Relaxed structures from a DFT study of CO2 adsorbed on a free monolayer of MoS2

They can include metastable forms and reference structures, such as a clean host or a free molecule. Learned potentials proposed many of the starting structures, and made any amorphous part.

A slab (CMo16O2S32), relaxed in r2SCAN+rVV10 with the first atom held:
51
Lattice="12.6927 0 0 -6.3464 10.9922 0 0 0 20" pbc="T T F"
S 1.587 0.916 5
S 4.76 0.917 5
S 7.933 0.916 4.999
S 11.107 0.917 4.999
S 0 3.664 5
S 3.173 3.664 5
S 6.346 3.663 5
S 9.519 3.663 5
S -1.587 6.411 4.998
S 1.587 6.411 4.999
S 4.76 6.411 4.998
S 7.933 6.411 4.999
S -3.174 9.16 4.999
S -0.001 9.161 4.997
S 3.173 9.16 4.999
S 6.347 9.16 4.998
Mo 0 1.832 6.555
Mo 3.173 1.832 6.555
Mo 6.347 1.831 6.555
Mo 9.519 1.831 6.555
Mo -1.587 4.58 6.555
Mo 1.587 4.58 6.556
Mo 4.76 4.58 6.555
Mo 7.933 4.58 6.555
Mo -3.173 7.328 6.554
Mo 0 7.328 6.552
Mo 3.174 7.327 6.554
Mo 6.346 7.328 6.554
Mo -4.76 10.076 6.555
Mo -1.587 10.076 6.554
Mo 1.585 10.076 6.554
Mo 4.762 10.077 6.553
S 1.587 0.916 8.11
S 4.76 0.915 8.11
S 7.933 0.914 8.111
S 11.106 0.915 8.11
S 0 3.664 8.111
S 3.173 3.664 8.111
S 6.346 3.664 8.111
S 9.519 3.663 8.11
S -1.586 6.412 8.109
S 1.585 6.414 8.11
S 4.76 6.412 8.11
S 7.933 6.412 8.11
S -3.173 9.16 8.11
S -0.001 9.16 8.108
S 3.175 9.161 8.104
S 6.346 9.159 8.11
O 3.111 7.453 11.171
C 2.386 8.359 11.199
O 1.659 9.264 11.232

A slab (CMo16O2S32), relaxed in r2SCAN+rVV10 with the first atom held:
51
Lattice="12.6927 0 0 -6.3464 10.9922 0 0 0 20" pbc="T T F"
S 1.587 0.916 5
S 4.76 0.916 4.999
S 7.932 0.918 4.998
S 11.106 0.917 4.998
S 0 3.665 4.998
S 3.175 3.664 4.998
S 6.347 3.666 4.999
S 9.519 3.666 4.998
S -1.587 6.414 4.999
S 1.587 6.413 4.998
S 4.761 6.413 4.998
S 7.934 6.414 4.999
S -3.173 9.162 5.001
S 0 9.161 4.999
S 3.173 9.161 4.997
S 6.348 9.161 4.998
Mo 0.001 1.834 6.554
Mo 3.174 1.833 6.554
Mo 6.346 1.834 6.554
Mo 9.518 1.835 6.553
Mo -1.586 4.581 6.554
Mo 1.587 4.581 6.552
Mo 4.76 4.581 6.554
Mo 7.934 4.582 6.555
Mo -3.173 7.33 6.555
Mo 0.001 7.329 6.554
Mo 3.174 7.329 6.553
Mo 6.347 7.33 6.554
Mo -4.76 10.077 6.557
Mo -1.586 10.077 6.555
Mo 1.587 10.078 6.553
Mo 4.761 10.075 6.552
S 1.588 0.919 8.11
S 4.761 0.917 8.11
S 7.933 0.917 8.109
S 11.104 0.915 8.104
S 0.002 3.667 8.108
S 3.173 3.666 8.109
S 6.347 3.666 8.11
S 9.52 3.665 8.11
S -1.586 6.413 8.11
S 1.588 6.413 8.109
S 4.76 6.413 8.109
S 7.933 6.413 8.11
S -3.172 9.161 8.112
S 0.001 9.161 8.109
S 3.174 9.161 8.109
S 6.346 9.16 8.111
O -0.014 0.198 11.189
C -0.505 1.251 11.201
O -0.995 2.303 11.218

A slab (CMo16O2S32), relaxed in r2SCAN+rVV10 with the first atom held:
51
Lattice="12.6927 0 0 -6.3464 10.9922 0 0 0 20" pbc="T T F"
S 1.587 0.916 5
S 4.759 0.917 4.998
S 7.931 0.916 4.996
S 11.106 0.917 4.995
S 0 3.664 4.998
S 3.173 3.664 4.999
S 6.345 3.665 4.998
S 9.519 3.666 4.996
S -1.587 6.412 4.997
S 1.587 6.412 4.998
S 4.759 6.412 4.998
S 7.932 6.413 4.997
S -3.174 9.161 4.996
S 0 9.16 4.997
S 3.173 9.16 4.998
S 6.347 9.161 4.999
Mo 9.518 1.833 6.55
Mo -0.002 1.832 6.553
Mo 3.174 1.833 6.555
Mo 6.346 1.832 6.553
Mo -1.587 4.58 6.552
Mo 1.586 4.58 6.554
Mo 4.759 4.58 6.554
Mo 7.932 4.581 6.553
Mo -3.173 7.329 6.551
Mo 0 7.329 6.553
Mo 3.173 7.329 6.554
Mo 6.346 7.328 6.554
Mo -4.758 10.076 6.555
Mo -1.587 10.076 6.552
Mo 1.586 10.077 6.552
Mo 4.758 10.078 6.553
S 1.586 0.917 8.109
S 4.76 0.915 8.109
S 7.933 0.917 8.107
S 11.102 0.919 8.106
S -0.002 3.664 8.109
S 3.173 3.665 8.11
S 6.347 3.664 8.108
S 9.519 3.664 8.107
S -1.587 6.412 8.108
S 1.586 6.413 8.109
S 4.759 6.412 8.109
S 7.934 6.413 8.108
S -3.171 9.159 8.107
S 0 9.161 8.108
S 3.172 9.162 8.109
S 6.345 9.16 8.108
O 12.426 0.101 11.149
O -4.601 9.933 11.145
C -5.607 10.513 11.144
